Relaxed surfaces of MnPdSb4 (P2/m)

Miller indices refer to the conventional cell with roughly a = 5.9 Å, b = 3.4 Å, c = 6.7 Å, beta = 90.3°. A slab's termination, or an adsorbate's site, needn't be the most stable one. Unless it was free, the lattice is the bulk crystal's, which may come from another functional.

A (110) slab (8 Mn, 8 Pd and 32 Sb atoms), relaxed in r2SCAN:
48
Lattice="9.5097 0 0 -0.149 9.476 0 0 0 25.2094" pbc="T T F"
Sb 2.277 1.177 7.328
Sb 8.337 2.476 7.316
Sb 6.958 5.915 7.328
Sb 3.508 7.214 7.316
Pd 1.186 3.452 8.029
Mn 5.978 3.502 8.017
Mn 1.148 8.24 8.017
Pd 5.866 8.19 8.029
Sb 4.875 1.053 8.444
Sb 3.568 4.61 8.428
Sb 0.046 5.791 8.444
Sb 8.248 9.348 8.428
Sb 1.015 2.386 10.396
Sb 5.696 7.124 10.396
Sb 7.042 3.701 10.46
Sb 2.213 8.439 10.46
Pd 4.733 0.038 11.019
Mn 9.441 0.025 10.986
Mn 4.611 4.763 10.986
Pd 9.414 4.776 11.019
Sb 3.596 2.375 11.646
Sb 8.277 7.113 11.646
Sb 7.083 1.114 11.686
Sb 2.254 5.852 11.686
Sb 0.787 0.505 13.523
Sb 5.468 5.243 13.523
Sb 8.954 3.982 13.564
Sb 4.125 8.72 13.564
Pd 3.137 1.582 14.19
Mn 7.939 1.595 14.224
Mn 3.11 6.333 14.224
Pd 7.817 6.32 14.19
Sb 5.509 2.657 14.749
Sb 0.679 7.395 14.749
Sb 2.026 3.971 14.813
Sb 6.706 8.709 14.813
Sb 2.995 0.566 16.765
Sb 8.983 1.748 16.781
Sb 7.676 5.304 16.765
Sb 4.154 6.486 16.781
Pd 1.855 2.905 17.181
Mn 6.573 2.855 17.193
Mn 1.744 7.593 17.193
Pd 6.535 7.643 17.181
Sb 5.593 0.443 17.881
Sb 4.214 3.882 17.894
Sb 0.764 5.181 17.881
Sb 8.894 8.62 17.894
